Relaxed structures from a DFT study of these cases:
- an O vacancy with added H and F near the interface of amorphous HfO2 on amorphous In3GaZn2O8
- an O vacancy near the interface of amorphous HfO2 on amorphous In3GaZn2O8

They can include metastable forms and reference structures, such as a clean host or a free molecule. Learned potentials proposed many of the starting structures, and made any amorphous part.

A periodic cell (FGa10HHf40In30O159Zn20, charge +2), relaxed in HSE06:
261
Lattice="11 0 0 0 11 0 0 0 26.6804" pbc="T T T"
O 4.328 5.762 0.339
In 1.713 9.239 0.282
O 5.045 0.013 0.537
O 3.469 8.274 0.734
Ga 0.831 4.071 0.754
O 10.508 5.389 0.917
In 9.638 1.818 0.956
Zn 5.052 1.883 1.079
O 0.4 7.782 1.132
O 7.005 5.307 1.436
Zn 6.903 7.399 1.432
O 7.438 9.643 1.472
O 8.858 7.346 1.589
In 9.619 9.392 1.799
In 1.886 0.938 1.95
O 0.586 2.591 1.912
O 0.705 10.203 1.926
O 1.929 5.047 1.992
In 4.841 9.508 1.968
In 3.653 6.511 2.116
Zn 7.209 0.412 2.235
In 8.88 5.268 2.33
O 3.543 2.161 2.399
Zn 5.914 4.125 2.449
Ga 0.726 6.452 2.406
O 9.231 0.405 2.483
O 6.404 2.272 2.516
O 9.149 3.209 2.754
O 5.371 7.62 2.774
O 3.115 10.408 2.948
Zn 3.005 3.8 3.284
O 2.112 7.336 3.291
O 4.584 5.027 3.467
O 5.788 10.7 3.537
O 10.496 5.927 3.663
In 1.552 9.235 3.724
Zn 4.256 0.876 3.78
Zn 7.757 2.408 3.936
O 10.272 9.094 3.901
In 10.97 3.401 3.967
O 7.89 5.643 4.222
O 0.637 1.319 4.285
In 9.953 0.12 4.512
In 5.767 6.577 4.649
In 9.236 7.384 4.657
O 1.835 3.917 4.803
O 8.021 0.667 4.945
O 7.277 8.084 4.917
In 6.644 9.939 5.306
O 3.474 1.395 5.418
O 7.048 3.086 5.64
O 9.766 3.658 5.628
O 3.849 6.89 5.732
Ga 8.067 4.649 5.811
O 1.868 9.209 5.79
In 1.52 1.315 6.192
In 2.603 5.245 6.199
O 6.295 5.481 6.327
O 4.734 9.749 6.307
O 10.699 0.056 6.528
O 9.891 7.954 6.542
Ga 3.402 8.465 6.534
Ga 4.248 0.469 6.795
Zn 5.482 3.594 6.811
In 7.622 1.441 6.91
Zn 0.314 9.191 6.957
O 7.426 10.38 7.209
O 5.566 1.578 7.376
O 8.775 5.339 7.413
O 0.961 5.512 7.394
O 3.812 4.221 7.482
In 10.504 3.975 7.628
O 2.734 0.45 7.824
O 0.817 2.307 7.914
Ga 9.099 7.079 7.898
O 9.05 2.292 8.082
Zn 6.446 6.015 8.136
O 2.997 8.185 8.361
In 10.305 0.564 8.543
O 7.512 7.574 8.729
O 6.363 4.058 8.786
O 0.56 9.751 8.889
Zn 1.257 6.51 8.987
In 7.05 9.686 9.082
Zn 2.111 2.097 9.341
O 10.326 7.019 9.276
Zn 5.413 1.278 9.355
In 2.672 10.05 9.377
In 4.375 4.445 9.515
O 4.905 10.377 9.608
O 7.268 1.182 9.741
O 9.096 10.009 9.719
O 4.013 2.454 9.849
In 8.018 3.319 9.752
O 10.021 4.237 9.771
O 5.302 6.406 9.779
O 2.658 5.559 10.096
Ga 10.549 8.757 10.248
In 3.597 7.416 10.304
O 10.408 1.195 10.497
O 1.317 7.755 10.684
O 2.354 0.513 10.789
Ga 9.752 5.895 10.778
In 6.978 7.085 10.999
O 1.65 3.005 11.13
O 7.971 5.257 11.128
O 6.642 9.134 11.108
In 8.514 0.534 11.237
O 9.142 7.645 11.361
In 10.617 3.017 11.564
O 3.516 9.034 11.563
Ga 5.104 10.082 11.576
Zn 0.729 0.34 11.75
O 8.508 2.692 11.791
In 3.618 1.99 11.852
In 2.007 4.841 12.008
O 10.968 9.586 12.023
O 4.054 4.119 12.095
O 10.844 5.194 12.148
O 5.421 0.857 12.251
O 5.69 6.725 12.654
In 1.599 8.263 12.704
Zn 8.08 4.277 12.843
O 10.949 1.475 13.118
In 9.324 8.76 13.111
O 8.252 10.738 13.088
Ga 4.599 5.418 13.229
O 2.791 6.441 13.269
O 5.334 9.786 13.608
O 2.867 1.394 13.711
F 6.299 4.067 13.726
O 10.908 7.441 13.787
O 1.19 3.948 13.926
Zn 6.053 8.002 14.027
Hf 6.388 0.407 14.21
H 3.632 1.655 14.265
O 7.915 7.978 14.299
O 9.081 4.712 14.403
Hf 10.966 5.558 14.38
Zn 9.721 0.678 14.581
Hf 1.084 2.088 14.742
O 2.244 8.671 14.697
Zn 3.83 9.81 14.818
O 5.167 1.935 15.07
O 4.386 5.316 15.071
O 8.034 0.471 15.432
O 0.432 10.985 15.383
Hf 3.101 6.944 15.475
O 10.321 2.5 15.579
Zn 8.325 6.732 15.619
O 4.859 8.078 15.642
Hf 5.769 3.898 15.808
O 1.476 5.846 15.871
O 5.742 10.723 16.109
O 2.419 2.383 16.257
O 10.016 5.947 16.262
O 3.049 10.729 16.315
O 7.44 2.813 16.37
Hf 9.178 3.918 16.448
O 6.971 5.423 16.368
Hf 1.274 9.762 16.687
Hf 4.31 1.203 16.894
O 7.618 7.898 17.131
O 4.666 3.384 17.336
O 2.463 7.823 17.303
Hf 5.829 8.938 17.258
Hf 7.801 0.952 17.356
O 10.77 8.29 17.385
O 0.098 4.09 17.602
Hf 0.622 6.408 17.689
O 9.467 10.689 17.693
Hf 1.97 3.317 17.948
O 8.607 4.669 18.235
O 5.933 1.271 18.305
O 9.23 2.097 18.25
Hf 7.07 6.031 18.369
O 5.263 7.381 18.4
Hf 9.029 8.814 18.378
O 4.493 9.908 18.525
O 7.207 10.043 18.508
O 1.254 10.685 18.47
O 3.352 1.89 18.685
O 2.157 5.182 18.722
O 0.882 2.131 19.156
Hf 10.467 0.566 19.268
O 5.942 4.816 19.314
Hf 3.587 8.153 19.412
Hf 5.236 2.999 19.481
Hf 10.034 3.685 19.462
O 10.666 5.877 19.514
O 8.326 7.192 19.53
O 1.483 7.722 19.76
O 10.004 9.494 20.017
Hf 2.484 0.684 20.116
Hf 5.88 10.699 20.061
O 6.819 2.446 20.519
O 4.505 1.038 20.732
O 9.815 1.951 20.719
O 8.689 4.507 20.736
Hf 1.516 5.788 20.666
O 3.611 6.567 20.661
O 2.7 9.718 20.74
O 5.054 9.033 20.906
O 0.626 0.186 21.018
O 0.47 4.001 21.042
O 4.287 3.688 21.16
Hf 9.285 6.342 21.174
Hf 0.695 9.075 21.22
O 7.326 10.628 21.379
O 2.29 1.928 21.731
O 0.1 6.982 21.891
Hf 7.483 3.489 22.026
Hf 0.306 2.149 22.105
O 8.039 7.61 22.124
Hf 4.385 5.497 22.245
O 6.401 5.207 22.4
O 2.252 5.641 22.549
Hf 3.897 9.135 22.618
Hf 4.146 2.15 22.677
Hf 8.204 9.526 22.687
O 1.959 8.563 22.83
O 10.218 9.399 22.812
O 4.201 0.033 23.127
O 8.842 5.348 23.086
O 6.188 2.355 23.266
O 8.89 2.613 23.295
O 4.792 7.37 23.274
O 4.029 4.049 23.641
O 0.587 0.681 23.731
O 0.425 3.253 23.826
Hf 7.255 6.583 23.82
Hf 1.348 6.87 23.848
O 7.271 8.643 24.279
O 8.612 10.911 24.267
O 3.207 1.823 24.572
Hf 9.715 4.209 24.567
Hf 7.525 1.7 24.696
Hf 10.51 10.248 24.707
O 10.927 5.912 24.912
O 3.747 9.197 24.854
O 6.133 0.19 24.951
O 5.747 5.804 25.012
O 2.807 6.305 25.057
Hf 4.125 0.112 25.276
Hf 1.169 1.899 25.272
O 0.593 8.505 25.253
O 8.036 3.504 25.5
O 8.413 6.247 25.494
Hf 3.847 4.334 25.611
Hf 4.485 7.39 25.61
Hf 7.294 9.883 26.082
O 10.849 0.567 26.208
O 10.592 3.118 26.209
O 9.301 9.145 26.223
O 2.16 3.511 26.284
Zn 6.755 4.685 26.314
O 5.275 3.178 26.379
Hf 10.027 7.11 26.369
O 2.376 0.288 26.515
O 6.038 8.3 26.568
O 7.939 0.959 26.655

A periodic cell (FGa10HHf40In30O159Zn20), relaxed in HSE06:
261
Lattice="11 0 0 0 11 0 0 0 26.6804" pbc="T T T"
O 4.333 5.787 0.326
In 1.715 9.248 0.264
O 5.04 0.033 0.534
O 3.474 8.292 0.721
Ga 0.83 4.08 0.754
O 10.507 5.397 0.914
In 9.639 1.826 0.961
Zn 5.069 1.891 1.11
O 0.407 7.789 1.115
O 7.03 5.316 1.431
Zn 6.905 7.406 1.422
O 7.43 9.672 1.469
O 8.858 7.361 1.564
In 9.613 9.401 1.797
In 1.903 0.945 1.941
O 0.603 2.593 1.912
O 0.702 10.215 1.902
O 1.94 5.068 1.967
In 4.849 9.526 1.963
In 3.663 6.531 2.109
Zn 7.219 0.416 2.301
O 3.562 2.157 2.435
In 8.899 5.278 2.352
Ga 0.735 6.465 2.398
O 9.238 0.414 2.486
O 6.448 2.291 2.519
Zn 5.945 4.137 2.451
O 9.175 3.216 2.772
O 5.38 7.634 2.755
O 3.113 10.415 2.931
Zn 3.029 3.823 3.271
O 2.119 7.363 3.264
O 4.608 5.044 3.444
O 5.773 10.711 3.548
O 10.495 5.984 3.652
In 1.531 9.254 3.701
Zn 4.216 0.851 3.849
O 10.257 9.106 3.887
Zn 7.773 2.443 3.978
In 0.01 3.359 3.996
O 7.9 5.634 4.239
O 0.662 1.289 4.307
In 9.942 0.124 4.531
In 5.771 6.592 4.658
In 9.234 7.396 4.674
O 1.855 3.996 4.759
O 8.011 0.686 4.949
O 7.278 8.11 4.852
In 6.629 9.944 5.323
O 3.48 1.329 5.509
O 9.821 3.703 5.636
O 7.086 3.1 5.693
O 3.838 6.919 5.666
O 1.845 9.283 5.747
Ga 8.101 4.665 5.855
In 1.535 1.132 6.249
In 2.615 5.274 6.206
O 6.328 5.528 6.346
O 4.735 9.72 6.317
O 10.664 0.02 6.531
Ga 3.356 8.472 6.523
O 9.899 7.916 6.553
Ga 4.265 0.415 6.921
Zn 5.521 3.594 6.866
In 7.625 1.417 6.972
Zn 0.322 9.153 6.982
O 7.446 10.352 7.197
O 5.571 1.579 7.415
O 3.847 4.265 7.474
O 8.822 5.309 7.455
O 1.046 5.526 7.481
In 10.606 3.984 7.646
O 2.735 0.292 7.903
O 0.872 2.261 7.911
Ga 9.154 7.044 7.95
O 9.108 2.307 8.05
Zn 6.38 6.074 8.16
O 2.851 8.097 8.261
In 10.327 0.559 8.565
O 7.547 7.566 8.744
O 6.355 4.087 8.782
O 0.512 9.743 8.865
Zn 1.486 6.707 8.998
In 7.049 9.695 9.102
Zn 2.166 1.927 9.342
O 10.415 7.019 9.291
Zn 5.439 1.317 9.459
In 4.325 4.471 9.512
In 2.654 9.796 9.514
O 5.001 10.379 9.558
O 7.321 1.185 9.67
In 8.06 3.377 9.67
O 9.072 10.031 9.737
O 10.074 4.264 9.757
O 5.288 6.413 9.819
O 4.008 2.477 9.89
O 2.691 5.621 10.276
Ga 10.527 8.789 10.258
O 10.481 1.178 10.503
O 2.332 0.453 10.729
O 1.341 7.977 10.714
Ga 9.806 5.898 10.79
In 7.025 7.066 10.981
In 3.781 7.193 11.086
In 8.554 0.598 11.243
O 1.707 2.978 11.197
O 8.003 5.263 11.18
O 6.65 9.084 11.158
O 9.176 7.655 11.331
In 10.667 3.03 11.515
O 3.564 9.143 11.537
Ga 5.157 10.133 11.547
O 8.582 2.73 11.611
Zn 0.788 0.369 11.863
In 3.566 1.91 11.929
O 5.413 0.898 12.136
O 10.841 9.664 12.084
O 4.115 4.045 12.215
In 2.086 4.771 12.163
O 10.889 5.21 12.168
O 5.397 6.805 12.529
In 1.331 8.286 12.782
Zn 8.031 4.086 12.875
O 8.143 10.71 13.034
O 10.816 1.528 13.132
In 9.139 8.794 13.085
O 2.63 6.585 13.198
Ga 5.039 5.167 13.284
O 2.579 0.996 13.556
O 5.22 9.941 13.644
F 7.211 2.338 13.739
H 6.469 4.529 13.711
O 10.702 7.457 13.856
Zn 5.878 8.146 13.944
O 1.217 3.921 13.968
O 7.721 7.752 14.079
Hf 6.429 0.534 14.218
Zn 3.392 10.376 14.319
O 9.089 4.62 14.393
Hf 10.927 5.541 14.362
Zn 9.722 0.75 14.631
Hf 1.154 2.008 14.694
O 2.225 8.771 14.652
O 4.36 5.272 15.012
O 5.08 1.975 15.137
Hf 3.114 7.01 15.342
O 0.458 10.976 15.4
O 8.09 0.325 15.457
Zn 8.251 6.699 15.538
O 10.375 2.469 15.62
O 4.881 7.993 15.635
Hf 5.716 3.842 15.844
O 1.463 5.91 15.801
O 9.971 5.924 16.239
O 5.842 10.826 16.208
O 2.423 2.378 16.256
O 6.949 5.38 16.347
O 3.093 10.705 16.283
O 7.409 2.764 16.431
Hf 9.171 3.854 16.429
Hf 1.333 9.744 16.669
Hf 4.296 1.177 16.882
O 7.611 7.917 17.054
O 2.459 7.83 17.248
Hf 5.79 8.948 17.177
Hf 7.755 0.887 17.338
O 4.663 3.437 17.392
O 10.768 8.28 17.369
O 0.094 4.103 17.595
Hf 0.613 6.402 17.619
O 9.455 10.674 17.708
Hf 1.962 3.314 17.927
O 9.227 2.074 18.25
O 8.599 4.653 18.221
Hf 7.054 6.022 18.325
Hf 9.02 8.796 18.342
O 5.915 1.268 18.369
O 5.279 7.401 18.396
O 4.471 9.908 18.512
O 7.192 10.007 18.516
O 1.269 10.678 18.473
O 3.346 1.911 18.693
O 2.148 5.19 18.694
O 0.872 2.13 19.142
Hf 10.463 0.563 19.246
O 5.962 4.827 19.337
Hf 10.018 3.676 19.433
Hf 3.604 8.155 19.39
Hf 5.24 3.002 19.489
O 10.665 5.895 19.496
O 8.308 7.181 19.492
O 1.502 7.738 19.758
O 10 9.466 20.007
Hf 5.87 10.694 20.03
Hf 2.479 0.689 20.1
O 6.82 2.47 20.548
Hf 1.512 5.796 20.627
O 3.616 6.556 20.641
O 4.501 1.04 20.739
O 9.812 1.949 20.715
O 8.703 4.51 20.737
O 2.703 9.731 20.747
O 5.044 9.023 20.897
O 0.62 0.192 21.01
O 0.472 4.004 21.022
Hf 9.287 6.353 21.128
O 4.281 3.694 21.166
Hf 0.694 9.081 21.195
O 7.305 10.632 21.374
O 2.288 1.932 21.727
O 0.094 6.988 21.878
Hf 7.486 3.517 22.031
Hf 0.305 2.163 22.082
O 8.042 7.617 22.104
Hf 4.375 5.506 22.231
O 6.394 5.228 22.399
O 2.245 5.647 22.528
Hf 3.888 9.152 22.6
Hf 4.146 2.156 22.666
Hf 8.205 9.533 22.665
O 1.954 8.57 22.825
O 10.219 9.409 22.804
O 4.204 0.043 23.129
O 8.84 5.355 23.078
O 6.185 2.375 23.278
O 8.892 2.623 23.295
O 4.776 7.385 23.27
O 4.026 4.062 23.642
O 0.589 0.691 23.724
O 0.418 3.262 23.819
Hf 7.263 6.595 23.806
Hf 1.345 6.873 23.822
O 7.277 8.655 24.264
O 8.611 10.919 24.251
O 3.205 1.833 24.567
Hf 9.713 4.224 24.561
Hf 7.532 1.71 24.686
Hf 10.509 10.258 24.691
O 6.135 0.202 24.949
O 10.931 5.921 24.906
O 3.738 9.215 24.853
O 5.756 5.822 25.006
O 2.806 6.317 25.043
O 0.588 8.516 25.242
Hf 4.126 0.127 25.273
Hf 1.164 1.911 25.261
O 8.03 3.519 25.492
O 8.419 6.257 25.481
Hf 3.845 4.349 25.608
Hf 4.486 7.407 25.594
Hf 7.299 9.902 26.077
O 10.847 0.58 26.196
O 10.59 3.128 26.211
O 9.3 9.16 26.216
O 2.157 3.523 26.276
Zn 6.753 4.699 26.311
O 5.262 3.201 26.409
Hf 10.029 7.122 26.363
O 2.376 0.303 26.51
O 7.953 0.972 26.636
O 6.044 8.316 26.555
